Relaxed surfaces of NiCu2Sn3 (P63/mmc)

Miller indices refer to the conventional cell with roughly a = 4.1 Å, c = 15.1 Å. A slab's termination, or an adsorbate's site, needn't be the most stable one. Unless it was free, the lattice is the bulk crystal's, which may come from another functional.

A (10-10) slab (12 Cu, 6 Ni and 18 Sn atoms), relaxed in RPBE:
36
Lattice="4.1428 0 0 0 15.516 0 0 0 23.8474" pbc="T T F"
Sn 0 1.108 7.286
Sn 0 6.65 7.286
Sn 0 11.637 7.311
Cu 2.071 2.558 8.307
Cu 2.071 5.2 8.307
Ni 2.071 7.761 8.402
Cu 2.071 10.318 8.404
Cu 2.071 12.956 8.404
Ni 2.071 15.513 8.402
Sn 0 3.879 9.36
Sn 0 8.998 9.524
Sn 0 14.276 9.524
Sn 2.071 1.183 10.721
Sn 2.071 6.575 10.721
Sn 2.071 11.637 10.783
Cu 0 2.579 11.839
Cu 0 5.179 11.839
Ni 0 0 11.924
Ni 0 7.758 11.924
Cu 0 10.337 12.009
Cu 0 12.937 12.009
Sn 2.071 3.879 13.064
Sn 2.071 8.941 13.126
Sn 2.071 14.333 13.126
Sn 0 1.24 14.323
Sn 0 6.518 14.323
Sn 0 11.637 14.487
Ni 2.071 0.003 15.445
Cu 2.071 2.56 15.443
Cu 2.071 5.198 15.443
Ni 2.071 7.755 15.445
Cu 2.071 10.316 15.54
Cu 2.071 12.958 15.54
Sn 0 3.879 16.536
Sn 0 8.866 16.561
Sn 0 14.408 16.561

A (10-10) slab with H added as an adsorbate (24 Cu, 1 H, 12 Ni and 36 Sn atoms), relaxed in RPBE with the first 42 atoms held:
73
Lattice="8.2856 0 0 0 15.516 0 0 0 23.8474" pbc="T T F"
Sn 0 1.108 6.036
Sn 4.143 1.108 6.036
Sn 0 6.65 6.036
Sn 4.143 6.65 6.036
Sn 0 11.637 6.061
Sn 4.143 11.637 6.061
Cu 2.071 2.558 7.057
Cu 6.214 2.558 7.057
Cu 2.071 5.2 7.057
Cu 6.214 5.2 7.057
Ni 2.071 7.761 7.152
Ni 6.214 7.761 7.152
Cu 2.071 10.318 7.154
Cu 6.214 10.318 7.154
Cu 2.071 12.956 7.154
Cu 6.214 12.956 7.154
Ni 2.071 15.513 7.152
Ni 6.214 15.513 7.152
Sn 0 3.879 8.11
Sn 4.143 3.879 8.11
Sn 0 8.998 8.274
Sn 4.143 8.998 8.274
Sn 0 14.276 8.274
Sn 4.143 14.276 8.274
Sn 2.071 1.183 9.471
Sn 6.214 1.183 9.471
Sn 2.071 6.575 9.471
Sn 6.214 6.575 9.471
Sn 2.071 11.637 9.533
Sn 6.214 11.637 9.533
Cu 0 2.579 10.589
Cu 4.143 2.579 10.589
Cu 0 5.179 10.589
Cu 4.143 5.179 10.589
Ni 0 0 10.674
Ni 4.143 0 10.674
Ni 0 7.758 10.674
Ni 4.143 7.758 10.674
Cu 0 10.337 10.759
Cu 4.143 10.337 10.759
Cu 0 12.937 10.759
Cu 4.143 12.937 10.759
Sn 2.071 3.881 11.808
Sn 6.214 3.881 11.789
Sn 2.071 8.998 11.914
Sn 6.214 8.958 11.868
Sn 2.071 14.277 11.916
Sn 6.214 14.317 11.867
Sn 0.009 1.251 13.056
Sn 4.134 1.251 13.056
Sn 0.009 6.511 13.057
Sn 4.134 6.511 13.057
Sn 4.188 11.638 13.185
Sn 8.24 11.638 13.185
Ni 6.214 0.023 14.173
Cu 2.071 2.555 14.194
Cu 6.214 2.568 14.173
Cu 2.071 5.211 14.196
Cu 6.214 5.196 14.175
Ni 6.214 7.738 14.174
Ni 2.071 7.781 14.2
Ni 2.071 15.498 14.2
Cu 6.214 10.302 14.308
Cu 6.214 12.976 14.307
Cu 2.071 10.351 14.431
Cu 2.071 12.928 14.436
Sn 4.145 3.882 15.26
Sn 8.283 3.882 15.26
Sn 4.161 8.818 15.318
Sn 8.268 8.818 15.318
Sn 4.16 14.46 15.315
Sn 8.268 14.46 15.315
H 2.071 11.638 15.475

A (10-10) slab with H added as an adsorbate (24 Cu, 1 H, 12 Ni and 36 Sn atoms), relaxed in RPBE with the first 42 atoms held:
73
Lattice="8.2856 0 0 0 15.516 0 0 0 23.8474" pbc="T T F"
Sn 0 1.108 6.036
Sn 4.143 1.108 6.036
Sn 0 6.65 6.036
Sn 4.143 6.65 6.036
Sn 0 11.637 6.061
Sn 4.143 11.637 6.061
Cu 2.071 2.558 7.057
Cu 6.214 2.558 7.057
Cu 2.071 5.2 7.057
Cu 6.214 5.2 7.057
Ni 2.071 7.761 7.152
Ni 6.214 7.761 7.152
Cu 2.071 10.318 7.154
Cu 6.214 10.318 7.154
Cu 2.071 12.956 7.154
Cu 6.214 12.956 7.154
Ni 2.071 15.513 7.152
Ni 6.214 15.513 7.152
Sn 0 3.879 8.11
Sn 4.143 3.879 8.11
Sn 0 8.998 8.274
Sn 4.143 8.998 8.274
Sn 0 14.276 8.274
Sn 4.143 14.276 8.274
Sn 2.071 1.183 9.471
Sn 6.214 1.183 9.471
Sn 2.071 6.575 9.471
Sn 6.214 6.575 9.471
Sn 2.071 11.637 9.533
Sn 6.214 11.637 9.533
Cu 0 2.579 10.589
Cu 4.143 2.579 10.589
Cu 0 5.179 10.589
Cu 4.143 5.179 10.589
Ni 0 0 10.674
Ni 4.143 0 10.674
Ni 0 7.758 10.674
Ni 4.143 7.758 10.674
Cu 0 10.337 10.759
Cu 4.143 10.337 10.759
Cu 0 12.937 10.759
Cu 4.143 12.937 10.759
Sn 2.071 3.834 11.847
Sn 6.214 3.867 11.789
Sn 2.072 8.945 11.875
Sn 6.214 8.941 11.856
Sn 6.214 14.342 11.854
Sn 2.072 14.373 11.907
Sn 4.166 1.253 13.038
Sn 8.262 1.252 13.037
Sn 0.015 6.525 13.062
Sn 4.13 6.526 13.062
Sn 0.013 11.633 13.23
Sn 4.131 11.631 13.229
Cu 6.216 5.232 14.136
Ni 6.214 0.009 14.19
Cu 6.215 2.573 14.206
Cu 2.073 5.187 14.208
Ni 2.072 7.758 14.202
Ni 6.215 7.769 14.182
Cu 6.216 12.948 14.244
Ni 2.072 0.053 14.298
Cu 2.075 2.568 14.305
Cu 2.071 10.32 14.296
Cu 6.215 10.315 14.265
Cu 2.071 12.989 14.276
Sn 4.189 3.975 15.282
Sn 8.245 3.969 15.277
Sn 4.147 8.869 15.304
Sn 8.282 8.869 15.305
Sn 4.167 14.385 15.289
Sn 8.263 14.393 15.29
H 2.045 1.231 15.374

A (10-10) slab with S added as an adsorbate (24 Cu, 12 Ni, 1 S and 36 Sn atoms), relaxed in RPBE with the first 42 atoms held:
73
Lattice="8.2856 0 0 0 15.516 0 0 0 23.8474" pbc="T T F"
Sn 0 1.108 6.036
Sn 4.143 1.108 6.036
Sn 0 6.65 6.036
Sn 4.143 6.65 6.036
Sn 0 11.637 6.061
Sn 4.143 11.637 6.061
Cu 2.071 2.558 7.057
Cu 6.214 2.558 7.057
Cu 2.071 5.2 7.057
Cu 6.214 5.2 7.057
Ni 2.071 7.761 7.152
Ni 6.214 7.761 7.152
Cu 2.071 10.318 7.154
Cu 6.214 10.318 7.154
Cu 2.071 12.956 7.154
Cu 6.214 12.956 7.154
Ni 2.071 15.513 7.152
Ni 6.214 15.513 7.152
Sn 0 3.879 8.11
Sn 4.143 3.879 8.11
Sn 0 8.998 8.274
Sn 4.143 8.998 8.274
Sn 0 14.276 8.274
Sn 4.143 14.276 8.274
Sn 2.071 1.183 9.471
Sn 6.214 1.183 9.471
Sn 2.071 6.575 9.471
Sn 6.214 6.575 9.471
Sn 2.071 11.637 9.533
Sn 6.214 11.637 9.533
Cu 0 2.579 10.589
Cu 4.143 2.579 10.589
Cu 0 5.179 10.589
Cu 4.143 5.179 10.589
Ni 0 0 10.674
Ni 4.143 0 10.674
Ni 0 7.758 10.674
Ni 4.143 7.758 10.674
Cu 0 10.337 10.759
Cu 4.143 10.337 10.759
Cu 0 12.937 10.759
Cu 4.143 12.937 10.759
Sn 2.069 3.868 11.823
Sn 6.207 3.852 11.824
Sn 6.215 14.338 11.849
Sn 2.073 8.937 11.884
Sn 6.216 8.932 11.855
Sn 2.073 14.391 11.959
Sn 4.201 1.219 13.038
Sn 8.247 1.22 13.034
Sn 0.027 6.533 13.032
Sn 4.134 6.507 13.057
Sn 0.025 11.598 13.22
Sn 4.111 11.591 13.226
Cu 2.201 2.617 14.131
Cu 6.303 5.195 14.167
Ni 2.077 7.743 14.207
Ni 6.221 7.733 14.171
Cu 6.212 12.907 14.193
Ni 6.22 15.492 14.209
Cu 6.224 2.57 14.258
Cu 2.012 5.191 14.253
Cu 2.067 10.287 14.324
Cu 6.216 10.288 14.252
Cu 2.057 12.953 14.306
Ni 2.028 0.033 14.396
Sn 4.2 4.066 15.325
Sn 4.162 8.831 15.315
Sn 8.274 8.827 15.32
Sn 4.178 14.327 15.279
Sn 8.229 14.323 15.37
Sn 0.091 3.621 15.516
S 1.773 1.498 16.078

A (10-10) slab with S added as an adsorbate (24 Cu, 12 Ni, 1 S and 36 Sn atoms), relaxed in RPBE with the first 42 atoms held:
73
Lattice="8.2856 0 0 0 15.516 0 0 0 23.8474" pbc="T T F"
Sn 0 1.108 6.036
Sn 4.143 1.108 6.036
Sn 0 6.65 6.036
Sn 4.143 6.65 6.036
Sn 0 11.637 6.061
Sn 4.143 11.637 6.061
Cu 2.071 2.558 7.057
Cu 6.214 2.558 7.057
Cu 2.071 5.2 7.057
Cu 6.214 5.2 7.057
Ni 2.071 7.761 7.152
Ni 6.214 7.761 7.152
Cu 2.071 10.318 7.154
Cu 6.214 10.318 7.154
Cu 2.071 12.956 7.154
Cu 6.214 12.956 7.154
Ni 2.071 15.513 7.152
Ni 6.214 15.513 7.152
Sn 0 3.879 8.11
Sn 4.143 3.879 8.11
Sn 0 8.998 8.274
Sn 4.143 8.998 8.274
Sn 0 14.276 8.274
Sn 4.143 14.276 8.274
Sn 2.071 1.183 9.471
Sn 6.214 1.183 9.471
Sn 2.071 6.575 9.471
Sn 6.214 6.575 9.471
Sn 2.071 11.637 9.533
Sn 6.214 11.637 9.533
Cu 0 2.579 10.589
Cu 4.143 2.579 10.589
Cu 0 5.179 10.589
Cu 4.143 5.179 10.589
Ni 0 0 10.674
Ni 4.143 0 10.674
Ni 0 7.758 10.674
Ni 4.143 7.758 10.674
Cu 0 10.337 10.759
Cu 4.143 10.337 10.759
Cu 0 12.937 10.759
Cu 4.143 12.937 10.759
Sn 6.214 3.849 11.845
Sn 2.071 3.907 11.755
Sn 2.071 8.926 11.881
Sn 6.214 8.927 11.852
Sn 6.214 14.333 11.854
Sn 2.071 14.398 11.968
Sn 4.207 1.205 13.041
Sn 8.221 1.205 13.041
Sn 0.008 6.501 13.05
Sn 4.135 6.501 13.05
Sn 0.028 11.585 13.224
Sn 4.115 11.585 13.224
Cu 2.071 2.598 13.972
Cu 2.071 5.186 14.228
Cu 6.214 5.167 14.208
Ni 2.071 7.734 14.199
Ni 6.214 7.717 14.168
Cu 6.214 10.278 14.248
Cu 6.214 12.894 14.2
Ni 6.214 15.479 14.224
Cu 6.214 2.56 14.297
Cu 2.071 10.278 14.322
Cu 2.071 12.948 14.303
Ni 2.071 0.037 14.427
Sn 4.16 8.823 15.312
Sn 8.268 8.823 15.312
Sn 4.186 14.306 15.32
Sn 8.242 14.306 15.32
Sn 0.082 3.77 15.424
Sn 4.061 3.77 15.424
S 2.071 1.613 16.03

A (10-10) slab (24 Cu, 12 Ni and 36 Sn atoms), relaxed in RPBE with the first 42 atoms held:
72
Lattice="8.2856 0 0 0 15.516 0 0 0 23.8474" pbc="T T F"
Sn 0 1.108 6.036
Sn 4.143 1.108 6.036
Sn 0 6.65 6.036
Sn 4.143 6.65 6.036
Sn 0 11.637 6.061
Sn 4.143 11.637 6.061
Cu 2.071 2.558 7.057
Cu 6.214 2.558 7.057
Cu 2.071 5.2 7.057
Cu 6.214 5.2 7.057
Ni 2.071 7.761 7.152
Ni 6.214 7.761 7.152
Cu 2.071 10.318 7.154
Cu 6.214 10.318 7.154
Cu 2.071 12.956 7.154
Cu 6.214 12.956 7.154
Ni 2.071 15.513 7.152
Ni 6.214 15.513 7.152
Sn 0 3.879 8.11
Sn 4.143 3.879 8.11
Sn 0 8.998 8.274
Sn 4.143 8.998 8.274
Sn 0 14.276 8.274
Sn 4.143 14.276 8.274
Sn 2.071 1.183 9.471
Sn 6.214 1.183 9.471
Sn 2.071 6.575 9.471
Sn 6.214 6.575 9.471
Sn 2.071 11.637 9.533
Sn 6.214 11.637 9.533
Cu 0 2.579 10.589
Cu 4.143 2.579 10.589
Cu 0 5.179 10.589
Cu 4.143 5.179 10.589
Ni 0 0 10.674
Ni 4.143 0 10.674
Ni 0 7.758 10.674
Ni 4.143 7.758 10.674
Cu 0 10.337 10.759
Cu 4.143 10.337 10.759
Cu 0 12.937 10.759
Cu 4.143 12.937 10.759
Sn 2.072 3.88 11.791
Sn 6.214 3.879 11.791
Sn 2.072 8.941 11.86
Sn 6.214 8.941 11.86
Sn 2.071 14.333 11.86
Sn 6.214 14.333 11.861
Sn 0.001 1.245 13.067
Sn 4.143 1.245 13.067
Sn 0.001 6.513 13.066
Sn 4.143 6.514 13.067
Sn 0.001 11.638 13.242
Sn 4.144 11.637 13.242
Ni 2.072 0.003 14.185
Ni 6.215 0.004 14.185
Cu 2.071 2.565 14.181
Cu 6.216 2.565 14.182
Cu 2.073 5.194 14.181
Cu 6.213 5.194 14.18
Ni 2.072 7.755 14.185
Ni 6.216 7.755 14.185
Cu 2.073 10.309 14.277
Cu 6.215 10.309 14.277
Cu 2.072 12.966 14.277
Cu 6.215 12.966 14.277
Sn 0.001 3.883 15.272
Sn 4.144 3.876 15.272
Sn 0.001 8.859 15.306
Sn 4.144 8.857 15.308
Sn 0.001 14.416 15.306
Sn 4.143 14.416 15.306
